Relaxed structures from a DFT study of Pd on Nb's site at the coherent twin boundary on (112) in Nb (Im-3m)

They can include metastable forms and reference structures, such as a clean host or a free molecule. Learned potentials proposed many of the starting structures, and made any amorphous part.

A guest at one site (Nb155Pd), relaxed in r2SCAN with the slip held:
156
Lattice="0 -9.3442 0 8.5832 4.6721 0 0 0 35.1298" pbc="T T T"
Nb 0.499 -7.008 0.67
Nb 3.359 -7.008 0.671
Nb 0.502 -2.336 0.669
Nb 3.359 -2.336 0.667
Nb 6.217 -2.336 0.671
Nb 6.225 2.336 0.667
Nb 2.411 -4.674 2.016
Nb 5.278 -4.676 2.013
Nb 8.137 -4.671 2.013
Nb 2.411 0.001 2.016
Nb 5.278 0.004 2.013
Nb 8.137 -0.001 2.013
Nb 4.325 2.336 3.349
Nb 1.447 -7.008 3.377
Nb 1.464 -2.336 3.372
Nb 4.325 -2.336 3.363
Nb 7.171 -2.336 3.364
Nb 7.182 2.336 3.37
Nb 0.499 -4.678 4.73
Nb 3.36 -4.678 4.731
Nb 6.222 -4.671 4.725
Nb 0.499 0.006 4.73
Nb 3.36 0.005 4.731
Nb 6.222 -0.001 4.725
Nb 2.404 -2.336 6.043
Nb 2.409 -7.008 6.07
Nb 5.252 -2.336 6.066
Nb 8.106 -2.336 6.075
Nb 5.228 2.336 6.052
Nb 8.125 2.336 6.063
Nb 1.439 -4.673 7.369
Nb 4.295 -4.682 7.399
Nb 7.163 -4.688 7.377
Nb 1.439 0.001 7.369
Nb 4.295 0.01 7.399
Nb 7.163 0.016 7.377
Pd 0.601 -7.008 8.705
Nb 6.309 -2.336 8.746
Nb 3.478 -7.008 8.783
Nb 0.613 -2.336 8.772
Nb 3.426 -2.336 8.757
Nb 6.358 2.336 8.765
Nb 2.017 -4.717 10.099
Nb 4.891 -4.67 10.119
Nb 7.74 -4.642 10.111
Nb 2.017 0.045 10.099
Nb 4.891 -0.002 10.119
Nb 7.74 -0.03 10.111
Nb 0.005 -7.008 11.466
Nb 2.889 -7.008 11.534
Nb 0.005 -2.336 11.485
Nb 2.856 -2.336 11.493
Nb 5.729 -2.336 11.483
Nb 5.733 2.336 11.506
Nb 0.942 -4.687 12.795
Nb 3.814 -4.668 12.814
Nb 6.68 -4.66 12.819
Nb 0.942 0.015 12.795
Nb 3.814 -0.004 12.814
Nb 6.68 -0.012 12.819
Nb 1.927 -2.336 14.147
Nb 1.924 -7.008 14.156
Nb 4.786 -2.336 14.167
Nb 7.647 -2.336 14.179
Nb 4.807 2.336 14.172
Nb 7.659 2.336 14.154
Nb 0.027 -4.675 15.511
Nb 2.888 -4.672 15.505
Nb 5.752 -4.671 15.519
Nb 0.027 0.003 15.511
Nb 2.888 0 15.505
Nb 5.752 -0.001 15.519
Nb 0.987 -7.008 16.865
Nb 3.85 -7.008 16.865
Nb 0.984 -2.336 16.859
Nb 3.839 -2.336 16.864
Nb 6.699 -2.336 16.871
Nb 6.708 2.336 16.865
Nb 1.932 -4.672 18.21
Nb 4.791 -4.673 18.218
Nb 7.654 -4.673 18.218
Nb 1.932 0 18.21
Nb 4.791 0.001 18.218
Nb 7.654 0.001 18.218
Nb 0.019 -7.008 19.563
Nb 2.878 -7.008 19.556
Nb 0.016 -2.336 19.561
Nb 2.878 -2.336 19.558
Nb 5.739 -2.336 19.562
Nb 5.74 2.336 19.564
Nb 0.972 -4.671 20.915
Nb 3.833 -4.673 20.915
Nb 6.696 -4.673 20.917
Nb 0.972 -0.001 20.915
Nb 3.833 0.001 20.915
Nb 6.696 0.001 20.917
Nb 1.929 -7.008 22.27
Nb 1.928 -2.336 22.271
Nb 4.79 -2.336 22.27
Nb 7.652 -2.336 22.271
Nb 4.789 2.336 22.272
Nb 7.65 2.336 22.274
Nb 0.043 -4.673 23.616
Nb 2.903 -4.672 23.615
Nb 5.764 -4.672 23.616
Nb 0.043 0.001 23.616
Nb 2.903 0 23.615
Nb 5.764 0 23.616
Nb 0.986 -7.008 24.94
Nb 3.846 -7.008 24.941
Nb 0.986 -2.336 24.94
Nb 3.847 -2.336 24.939
Nb 6.708 -2.336 24.941
Nb 6.708 2.336 24.942
Nb 1.826 -4.672 26.323
Nb 4.687 -4.672 26.323
Nb 7.549 -4.672 26.322
Nb 1.826 0 26.323
Nb 4.687 0 26.323
Nb 7.549 0 26.322
Nb 0.393 -7.008 27.687
Nb 3.255 -7.008 27.687
Nb 0.395 -2.336 27.687
Nb 3.257 -2.336 27.689
Nb 6.117 -2.336 27.688
Nb 6.116 2.336 27.687
Nb 2.412 -4.671 29.07
Nb 5.273 -4.672 29.07
Nb 8.135 -4.672 29.07
Nb 2.412 -0.001 29.07
Nb 5.273 0 29.07
Nb 8.135 0 29.07
Nb 1.468 -7.008 30.393
Nb 1.467 -2.336 30.395
Nb 4.329 -2.336 30.395
Nb 7.191 -2.336 30.395
Nb 4.329 2.336 30.394
Nb 7.189 2.336 30.393
Nb 0.494 -4.672 31.741
Nb 3.355 -4.672 31.74
Nb 6.216 -4.672 31.739
Nb 0.494 0 31.741
Nb 3.355 0 31.74
Nb 6.216 0 31.739
Nb 2.4 -7.008 33.095
Nb 2.401 -2.336 33.096
Nb 5.26 -2.336 33.094
Nb 8.121 -2.336 33.093
Nb 5.261 2.336 33.092
Nb 8.122 2.336 33.094
Nb 4.305 -4.674 34.447
Nb 7.168 -4.673 34.447
Nb 4.305 0.002 34.447
Nb 7.168 0.001 34.447
Nb 1.445 -4.673 34.452
Nb 1.445 0.001 34.452

A guest at one site (Nb155Pd), relaxed in r2SCAN with the slip held:
156
Lattice="0 -9.3442 0 8.5832 4.6721 0 0 0 35.1298" pbc="T T T"
Nb 0.5 -7.003 0.661
Nb 3.359 -7.009 0.661
Nb 0.5 -2.341 0.661
Nb 3.359 -2.336 0.661
Nb 6.22 -2.327 0.67
Nb 6.22 2.327 0.67
Nb 2.423 -4.672 2.007
Nb 5.277 -4.672 2.007
Nb 8.129 -4.672 1.996
Nb 2.416 0 2.017
Nb 5.289 0 2.003
Nb 8.138 0 2.021
Nb 1.456 -7.007 3.363
Nb 1.456 -2.337 3.363
Nb 4.318 -2.335 3.374
Nb 7.188 -2.339 3.382
Nb 4.318 2.335 3.374
Nb 7.188 2.339 3.382
Nb 0.507 -4.672 4.729
Nb 3.382 -4.672 4.704
Nb 6.241 -4.672 4.723
Nb 0.5 0 4.66
Nb 3.359 0 4.718
Nb 6.194 0 4.721
Nb 2.402 -6.988 6.035
Nb 2.402 -2.356 6.035
Nb 5.262 -2.344 6.069
Nb 8.127 -2.345 6.056
Nb 5.262 2.344 6.069
Nb 8.127 2.345 6.056
Pd 1.469 0 7.303
Nb 1.44 -4.672 7.375
Nb 4.286 -4.672 7.373
Nb 7.183 -4.672 7.404
Nb 4.308 0 7.381
Nb 7.183 0 7.376
Nb 0.596 -7.022 8.749
Nb 0.596 -2.322 8.749
Nb 3.438 -7.011 8.754
Nb 3.438 -2.333 8.754
Nb 6.315 -2.34 8.756
Nb 6.315 2.34 8.756
Nb 2.011 -4.672 10.107
Nb 4.871 -4.672 10.129
Nb 1.976 0 10.117
Nb 4.88 0 10.088
Nb 7.758 0 10.116
Nb 7.68 -4.672 10.173
Nb 2.848 -7.036 11.485
Nb 2.848 -2.308 11.485
Nb 5.71 -2.33 11.503
Nb 8.578 -2.34 11.488
Nb 5.71 2.33 11.503
Nb 8.578 2.34 11.488
Nb 0.946 -4.672 12.816
Nb 3.801 -4.672 12.818
Nb 6.654 -4.672 12.835
Nb 0.949 0 12.813
Nb 3.817 0 12.814
Nb 6.675 0 12.825
Nb 1.933 -7.013 14.158
Nb 1.933 -2.331 14.158
Nb 4.785 -2.331 14.162
Nb 7.651 -2.333 14.166
Nb 4.785 2.331 14.162
Nb 7.651 2.333 14.166
Nb 0.028 -4.672 15.516
Nb 2.889 -4.672 15.509
Nb 5.75 -4.672 15.513
Nb 0.03 0 15.516
Nb 2.888 0 15.52
Nb 5.748 0 15.518
Nb 0.986 -7.008 16.868
Nb 3.846 -7.008 16.87
Nb 0.986 -2.336 16.868
Nb 3.846 -2.336 16.87
Nb 6.708 -2.337 16.874
Nb 6.708 2.337 16.874
Nb 1.936 -4.672 18.213
Nb 4.798 -4.672 18.216
Nb 7.657 -4.672 18.222
Nb 1.934 0 18.217
Nb 4.797 0 18.22
Nb 7.659 0 18.218
Nb 0.024 -7.007 19.565
Nb 2.884 -7.007 19.562
Nb 0.024 -2.337 19.565
Nb 2.884 -2.337 19.562
Nb 5.745 -2.336 19.564
Nb 5.745 2.336 19.564
Nb 0.98 -4.672 20.919
Nb 3.84 -4.672 20.917
Nb 6.702 -4.672 20.918
Nb 0.98 0 20.92
Nb 3.841 0 20.918
Nb 6.703 0 20.919
Nb 1.937 -7.008 22.272
Nb 1.937 -2.336 22.272
Nb 4.797 -2.336 22.273
Nb 7.659 -2.336 22.274
Nb 4.797 2.336 22.273
Nb 7.659 2.336 22.274
Nb 0.048 -4.672 23.618
Nb 2.909 -4.672 23.616
Nb 5.77 -4.672 23.617
Nb 0.05 0 23.618
Nb 2.91 0 23.616
Nb 5.771 0 23.618
Nb 0.992 -7.007 24.943
Nb 3.853 -7.008 24.942
Nb 0.992 -2.337 24.943
Nb 3.853 -2.336 24.942
Nb 6.714 -2.337 24.943
Nb 6.714 2.337 24.943
Nb 1.831 -4.672 26.324
Nb 4.693 -4.672 26.323
Nb 7.554 -4.672 26.323
Nb 1.83 0 26.324
Nb 4.692 0 26.325
Nb 7.553 0 26.324
Nb 0.392 -7.009 27.688
Nb 3.252 -7.008 27.687
Nb 0.392 -2.335 27.688
Nb 3.252 -2.336 27.687
Nb 6.113 -2.337 27.687
Nb 6.113 2.337 27.687
Nb 2.409 -4.672 29.07
Nb 5.271 -4.672 29.074
Nb 8.131 -4.672 29.074
Nb 2.411 0 29.068
Nb 5.272 0 29.071
Nb 8.133 0 29.069
Nb 1.465 -7.008 30.395
Nb 1.465 -2.336 30.395
Nb 4.327 -2.336 30.395
Nb 7.186 -2.337 30.396
Nb 4.327 2.336 30.395
Nb 7.186 2.337 30.396
Nb 0.489 -4.672 31.739
Nb 3.353 -4.672 31.739
Nb 6.214 -4.672 31.743
Nb 0.49 0 31.738
Nb 3.353 0 31.736
Nb 6.212 0 31.737
Nb 2.397 -7.009 33.09
Nb 2.397 -2.335 33.09
Nb 5.257 -2.334 33.092
Nb 8.119 -2.335 33.094
Nb 5.257 2.334 33.092
Nb 8.119 2.335 33.094
Nb 1.446 -4.672 34.447
Nb 4.306 -4.672 34.449
Nb 1.447 0 34.447
Nb 7.165 0 34.449
Nb 7.165 -4.672 34.461
Nb 4.303 0 34.455

A guest at one site (Nb155Pd), relaxed in r2SCAN with the slip held:
156
Lattice="0 -9.3442 0 8.5832 4.6721 0 0 0 35.1298" pbc="T T T"
Nb 0.498 -7.008 0.659
Nb 3.364 -7.008 0.674
Nb 0.506 -2.336 0.673
Nb 3.368 -2.336 0.671
Nb 6.225 -2.336 0.666
Nb 6.237 2.336 0.65
Nb 2.411 -4.673 2.018
Nb 5.27 -4.675 2.021
Nb 8.145 -4.668 2.022
Nb 2.411 0 2.018
Nb 5.27 0.003 2.021
Nb 8.145 -0.004 2.022
Nb 1.459 -7.008 3.348
Nb 4.325 -2.336 3.348
Nb 1.453 -2.336 3.38
Nb 7.186 -2.336 3.373
Nb 4.308 2.336 3.363
Nb 7.146 2.336 3.353
Nb 0.502 -4.682 4.716
Nb 3.363 -4.667 4.705
Nb 6.223 -4.673 4.721
Nb 0.502 0.01 4.716
Nb 3.363 -0.005 4.705
Nb 6.223 0.001 4.721
Nb 5.226 -2.336 6.044
Nb 5.25 2.336 6.046
Pd 2.389 -7.008 6.053
Nb 2.389 -2.336 6.054
Nb 8.094 -2.336 6.053
Nb 8.124 2.336 6.05
Nb 1.426 -4.651 7.369
Nb 4.277 -4.695 7.373
Nb 7.15 -4.675 7.368
Nb 1.426 -0.021 7.369
Nb 4.277 0.023 7.373
Nb 7.15 0.003 7.368
Nb 0.597 -7.008 8.73
Nb 3.451 -2.336 8.741
Nb 6.281 2.336 8.743
Nb 3.448 -7.008 8.757
Nb 0.569 -2.336 8.771
Nb 6.353 -2.336 8.752
Nb 2.035 -4.68 10.104
Nb 4.89 -4.666 10.096
Nb 7.761 -4.673 10.105
Nb 2.035 0.007 10.104
Nb 4.89 -0.006 10.096
Nb 7.761 0.001 10.105
Nb 0.019 -7.008 11.49
Nb 2.876 -7.008 11.497
Nb 0.01 -2.336 11.503
Nb 2.871 -2.336 11.483
Nb 5.74 -2.336 11.485
Nb 5.731 2.336 11.495
Nb 0.959 -4.674 12.819
Nb 3.821 -4.672 12.814
Nb 6.681 -4.666 12.814
Nb 0.959 0.002 12.819
Nb 3.821 0 12.814
Nb 6.681 -0.006 12.814
Nb 1.936 -7.008 14.157
Nb 1.934 -2.336 14.158
Nb 4.794 -2.336 14.154
Nb 7.654 -2.336 14.161
Nb 4.797 2.336 14.16
Nb 7.654 2.336 14.157
Nb 0.027 -4.674 15.517
Nb 2.888 -4.671 15.515
Nb 5.749 -4.67 15.513
Nb 0.027 0.002 15.517
Nb 2.888 -0.001 15.515
Nb 5.749 -0.002 15.513
Nb 0.982 -7.008 16.871
Nb 3.844 -7.008 16.869
Nb 0.982 -2.336 16.871
Nb 3.841 -2.336 16.869
Nb 6.703 -2.336 16.872
Nb 6.704 2.336 16.869
Nb 1.928 -4.672 18.218
Nb 4.788 -4.672 18.216
Nb 7.65 -4.672 18.217
Nb 1.928 -0.001 18.218
Nb 4.788 0 18.216
Nb 7.65 0 18.217
Nb 0.013 -7.008 19.564
Nb 2.874 -7.008 19.564
Nb 0.013 -2.336 19.565
Nb 2.874 -2.336 19.566
Nb 5.735 -2.336 19.564
Nb 5.734 2.336 19.563
Nb 0.968 -4.672 20.92
Nb 3.83 -4.672 20.92
Nb 6.69 -4.672 20.919
Nb 0.968 0 20.92
Nb 3.83 0 20.92
Nb 6.69 0 20.919
Nb 1.924 -7.008 22.273
Nb 1.924 -2.336 22.275
Nb 4.786 -2.336 22.274
Nb 7.647 -2.336 22.274
Nb 4.785 2.336 22.273
Nb 7.646 2.336 22.275
Nb 0.037 -4.672 23.619
Nb 2.898 -4.672 23.619
Nb 5.759 -4.672 23.619
Nb 0.037 0 23.619
Nb 2.898 0 23.619
Nb 5.759 0 23.619
Nb 0.98 -7.008 24.943
Nb 3.841 -7.008 24.943
Nb 0.982 -2.336 24.944
Nb 3.844 -2.336 24.945
Nb 6.703 -2.336 24.943
Nb 6.703 2.336 24.944
Nb 1.825 -4.673 26.326
Nb 4.686 -4.671 26.327
Nb 7.547 -4.672 26.326
Nb 1.825 0.001 26.326
Nb 4.686 -0.001 26.327
Nb 7.547 0 26.326
Nb 0.396 -7.008 27.694
Nb 3.258 -7.008 27.688
Nb 0.397 -2.336 27.689
Nb 3.257 -2.336 27.691
Nb 6.119 -2.336 27.692
Nb 6.119 2.336 27.69
Nb 2.418 -4.672 29.074
Nb 5.279 -4.672 29.074
Nb 8.139 -4.672 29.073
Nb 2.418 0 29.074
Nb 5.279 -0.001 29.074
Nb 8.139 0 29.073
Nb 1.474 -7.008 30.397
Nb 1.473 -2.336 30.398
Nb 4.335 -2.336 30.399
Nb 7.197 -2.336 30.4
Nb 4.336 2.336 30.396
Nb 7.196 2.336 30.396
Nb 0.502 -4.672 31.741
Nb 3.363 -4.672 31.743
Nb 6.223 -4.673 31.742
Nb 0.502 0 31.741
Nb 3.363 0 31.743
Nb 6.223 0.001 31.742
Nb 2.408 -7.008 33.1
Nb 2.41 -2.336 33.099
Nb 5.267 -2.336 33.097
Nb 8.126 -2.336 33.106
Nb 5.269 2.336 33.103
Nb 8.132 2.336 33.096
Nb 1.451 -4.671 34.452
Nb 4.31 -4.672 34.453
Nb 7.175 -4.677 34.455
Nb 1.451 -0.001 34.452
Nb 4.31 0 34.453
Nb 7.175 0.005 34.455

A guest at one site (Nb155Pd), relaxed in r2SCAN with the slip held:
156
Lattice="0 -9.3442 0 8.5832 4.6721 0 0 0 35.1298" pbc="T T T"
Nb 0.502 -7.014 0.663
Nb 3.365 -7 0.654
Nb 0.502 -2.33 0.663
Nb 3.365 -2.344 0.654
Nb 6.226 -2.338 0.67
Nb 6.226 2.338 0.67
Nb 2.412 -4.672 2.001
Nb 5.252 -4.672 2.004
Nb 8.12 -4.672 2.005
Pd 2.408 0 2.003
Nb 5.286 0 1.998
Nb 8.154 0 2.003
Nb 4.307 -2.325 3.348
Nb 7.173 -2.335 3.344
Nb 4.307 2.325 3.348
Nb 7.173 2.335 3.344
Nb 1.448 -7.003 3.354
Nb 1.448 -2.341 3.354
Nb 0.49 -4.672 4.709
Nb 3.359 -4.672 4.689
Nb 6.245 -4.672 4.713
Nb 0.504 0 4.696
Nb 3.361 0 4.711
Nb 6.215 0 4.694
Nb 2.39 -7.01 6.032
Nb 2.39 -2.334 6.032
Nb 5.241 -2.333 6.03
Nb 8.115 -2.336 6.034
Nb 5.241 2.333 6.03
Nb 8.115 2.336 6.034
Nb 1.439 -4.672 7.364
Nb 4.3 -4.672 7.359
Nb 7.152 -4.672 7.378
Nb 1.44 0 7.352
Nb 4.301 0 7.371
Nb 7.163 0 7.369
Nb 0.598 -7.009 8.745
Nb 3.458 -7.008 8.747
Nb 0.598 -2.335 8.745
Nb 3.458 -2.336 8.747
Nb 6.319 -2.339 8.742
Nb 6.319 2.339 8.742
Nb 2.027 -4.672 10.113
Nb 4.888 -4.672 10.108
Nb 7.751 -4.672 10.109
Nb 2.029 0 10.108
Nb 4.894 0 10.109
Nb 7.753 0 10.108
Nb 0.01 -7.009 11.493
Nb 2.871 -7.009 11.493
Nb 0.01 -2.335 11.493
Nb 2.871 -2.335 11.493
Nb 5.732 -2.337 11.494
Nb 5.732 2.337 11.494
Nb 0.954 -4.672 12.819
Nb 3.816 -4.672 12.819
Nb 6.676 -4.672 12.82
Nb 0.955 0 12.816
Nb 3.817 0 12.819
Nb 6.677 0 12.818
Nb 1.929 -7.008 14.162
Nb 1.929 -2.336 14.162
Nb 4.79 -2.336 14.163
Nb 7.651 -2.337 14.163
Nb 4.79 2.336 14.163
Nb 7.651 2.337 14.163
Nb 0.025 -4.672 15.517
Nb 2.885 -4.672 15.519
Nb 5.747 -4.672 15.518
Nb 0.026 0 15.518
Nb 2.886 0 15.518
Nb 5.747 0 15.518
Nb 0.981 -7.008 16.873
Nb 3.842 -7.008 16.873
Nb 0.981 -2.336 16.873
Nb 3.842 -2.336 16.873
Nb 6.703 -2.336 16.873
Nb 6.703 2.336 16.873
Nb 1.928 -4.672 18.22
Nb 4.79 -4.672 18.22
Nb 7.651 -4.672 18.221
Nb 1.928 0 18.221
Nb 4.789 0 18.221
Nb 7.65 0 18.22
Nb 0.015 -7.008 19.568
Nb 2.876 -7.008 19.568
Nb 0.015 -2.336 19.568
Nb 2.876 -2.336 19.568
Nb 5.737 -2.336 19.568
Nb 5.737 2.336 19.568
Nb 0.971 -4.672 20.923
Nb 3.832 -4.672 20.923
Nb 6.693 -4.672 20.922
Nb 0.97 0 20.923
Nb 3.832 0 20.923
Nb 6.693 0 20.922
Nb 1.928 -7.008 22.278
Nb 1.928 -2.336 22.278
Nb 4.789 -2.336 22.278
Nb 7.65 -2.336 22.278
Nb 4.789 2.336 22.278
Nb 7.65 2.336 22.278
Nb 0.042 -4.672 23.623
Nb 2.902 -4.672 23.624
Nb 5.763 -4.672 23.623
Nb 0.041 0 23.625
Nb 2.903 0 23.623
Nb 5.763 0 23.622
Nb 0.985 -7.008 24.948
Nb 3.847 -7.008 24.948
Nb 0.985 -2.336 24.948
Nb 3.847 -2.336 24.948
Nb 6.708 -2.337 24.948
Nb 6.708 2.337 24.948
Nb 1.828 -4.672 26.331
Nb 4.69 -4.672 26.331
Nb 7.552 -4.672 26.333
Nb 1.829 0 26.327
Nb 4.691 0 26.33
Nb 7.551 0 26.328
Nb 0.398 -7.007 27.693
Nb 3.259 -7.009 27.696
Nb 0.398 -2.337 27.693
Nb 3.259 -2.335 27.696
Nb 6.119 -2.335 27.694
Nb 6.119 2.335 27.694
Nb 2.418 -4.672 29.08
Nb 5.277 -4.672 29.078
Nb 8.137 -4.672 29.086
Nb 2.417 0 29.079
Nb 5.278 0 29.084
Nb 8.141 0 29.077
Nb 1.473 -7.007 30.402
Nb 1.473 -2.337 30.402
Nb 4.333 -2.335 30.404
Nb 7.196 -2.333 30.404
Nb 4.333 2.335 30.404
Nb 7.196 2.333 30.404
Nb 3.362 -4.672 31.748
Nb 6.22 -4.672 31.745
Nb 0.492 0 31.741
Nb 6.229 0 31.731
Nb 0.501 -4.672 31.75
Nb 3.36 0 31.756
Nb 2.397 -7.011 33.106
Nb 2.397 -2.333 33.106
Nb 5.258 -2.333 33.11
Nb 8.129 -2.34 33.107
Nb 5.258 2.333 33.11
Nb 8.129 2.34 33.107
Nb 4.316 -4.672 34.44
Nb 1.448 0 34.442
Nb 7.138 0 34.438
Nb 1.448 -4.672 34.461
Nb 7.175 -4.672 34.454
Nb 4.304 0 34.457

A guest at one site (Nb155Pd), relaxed in r2SCAN with the slip held:
156
Lattice="0 -9.3442 0 8.5832 4.6721 0 0 0 35.1298" pbc="T T T"
Pd 0.498 -7.008 0.657
Nb 3.372 -7.008 0.655
Nb 0.498 -2.336 0.657
Nb 3.339 -2.336 0.658
Nb 6.207 -2.336 0.659
Nb 6.241 2.336 0.656
Nb 2.404 -4.678 1.992
Nb 5.266 -4.674 1.99
Nb 8.127 -4.679 2.004
Nb 2.404 0.006 1.992
Nb 5.266 0.002 1.99
Nb 8.127 0.007 2.004
Nb 1.455 -2.336 3.338
Nb 7.181 -2.336 3.339
Nb 4.308 2.336 3.342
Nb 1.45 -7.008 3.355
Nb 4.343 -2.336 3.361
Nb 7.17 2.336 3.358
Nb 0.503 -4.674 4.69
Nb 3.353 -4.676 4.687
Nb 6.226 -4.671 4.688
Nb 0.503 0.002 4.69
Nb 3.353 0.004 4.687
Nb 6.226 -0.001 4.688
Nb 2.389 -7.008 6.045
Nb 2.383 -2.336 6.039
Nb 8.106 -2.336 6.03
Nb 5.246 2.336 6.041
Nb 8.105 2.336 6.04
Nb 5.236 -2.336 6.053
Nb 1.441 -4.67 7.367
Nb 4.302 -4.669 7.363
Nb 7.165 -4.673 7.363
Nb 1.441 -0.002 7.367
Nb 4.302 -0.003 7.363
Nb 7.165 0.001 7.363
Nb 0.597 -7.008 8.744
Nb 3.459 -7.008 8.739
Nb 0.594 -2.336 8.746
Nb 3.455 -2.336 8.748
Nb 6.318 -2.336 8.74
Nb 6.318 2.336 8.747
Nb 2.029 -4.673 10.113
Nb 4.891 -4.671 10.111
Nb 7.752 -4.671 10.111
Nb 2.029 0.001 10.113
Nb 4.891 -0.001 10.111
Nb 7.752 -0.001 10.111
Nb 0.012 -7.008 11.493
Nb 2.873 -7.008 11.493
Nb 0.009 -2.336 11.495
Nb 2.872 -2.336 11.495
Nb 5.733 -2.336 11.494
Nb 5.732 2.336 11.495
Nb 0.954 -4.672 12.819
Nb 3.815 -4.672 12.82
Nb 6.676 -4.672 12.819
Nb 0.954 0 12.819
Nb 3.815 0 12.82
Nb 6.676 0 12.819
Nb 1.929 -7.008 14.164
Nb 1.928 -2.336 14.164
Nb 4.79 -2.336 14.164
Nb 7.651 -2.336 14.164
Nb 4.79 2.336 14.165
Nb 7.651 2.336 14.164
Nb 0.024 -4.672 15.519
Nb 2.885 -4.672 15.519
Nb 5.746 -4.672 15.519
Nb 0.024 0 15.519
Nb 2.885 0 15.519
Nb 5.746 0 15.519
Nb 0.981 -7.008 16.875
Nb 3.842 -7.008 16.875
Nb 0.981 -2.336 16.874
Nb 3.842 -2.336 16.875
Nb 6.703 -2.336 16.875
Nb 6.703 2.336 16.874
Nb 1.928 -4.672 18.222
Nb 4.79 -4.672 18.222
Nb 7.651 -4.672 18.222
Nb 1.928 0 18.222
Nb 4.79 0 18.222
Nb 7.651 0 18.222
Nb 0.015 -7.008 19.569
Nb 2.876 -7.008 19.569
Nb 0.015 -2.336 19.57
Nb 2.876 -2.336 19.569
Nb 5.737 -2.336 19.569
Nb 5.737 2.336 19.569
Nb 0.972 -4.672 20.924
Nb 3.833 -4.672 20.925
Nb 6.694 -4.672 20.924
Nb 0.972 0 20.924
Nb 3.833 0 20.925
Nb 6.694 0 20.924
Nb 1.928 -7.008 22.28
Nb 1.928 -2.336 22.28
Nb 4.79 -2.336 22.279
Nb 7.65 -2.336 22.28
Nb 4.79 2.336 22.279
Nb 7.651 2.336 22.279
Nb 0.042 -4.672 23.625
Nb 2.903 -4.672 23.625
Nb 5.764 -4.672 23.624
Nb 0.042 0 23.625
Nb 2.903 0 23.625
Nb 5.764 0 23.624
Nb 0.987 -2.336 24.949
Nb 3.847 -2.336 24.949
Nb 6.707 2.336 24.949
Nb 0.984 -7.008 24.95
Nb 3.846 -7.008 24.95
Nb 6.706 -2.336 24.951
Nb 1.828 -4.674 26.333
Nb 4.688 -4.673 26.332
Nb 7.55 -4.672 26.33
Nb 1.828 0.001 26.333
Nb 4.688 0.001 26.332
Nb 7.55 -0.001 26.33
Nb 0.399 -7.008 27.7
Nb 3.261 -7.008 27.704
Nb 0.402 -2.336 27.698
Nb 3.261 -2.336 27.697
Nb 6.12 -2.336 27.704
Nb 6.124 2.336 27.696
Nb 2.414 -4.672 29.08
Nb 5.277 -4.675 29.081
Nb 8.138 -4.674 29.077
Nb 2.414 -0.001 29.08
Nb 5.277 0.003 29.081
Nb 8.138 0.002 29.077
Nb 1.473 -7.008 30.414
Nb 1.474 -2.336 30.404
Nb 4.333 -2.336 30.403
Nb 7.19 -2.336 30.399
Nb 4.343 2.336 30.391
Nb 7.196 2.336 30.405
Nb 0.493 -4.674 31.753
Nb 3.353 -4.673 31.756
Nb 6.226 -4.668 31.757
Nb 0.493 0.002 31.753
Nb 3.353 0.001 31.756
Nb 6.226 -0.004 31.757
Nb 2.398 -7.008 33.105
Nb 2.409 -2.336 33.086
Nb 5.272 -2.336 33.102
Nb 8.129 -2.336 33.089
Nb 5.236 2.336 33.083
Nb 8.124 2.336 33.106
Nb 1.453 -4.665 34.439
Nb 1.453 -0.007 34.439
Nb 4.313 -4.67 34.454
Nb 7.175 -4.666 34.452
Nb 4.313 -0.002 34.454
Nb 7.175 -0.006 34.452
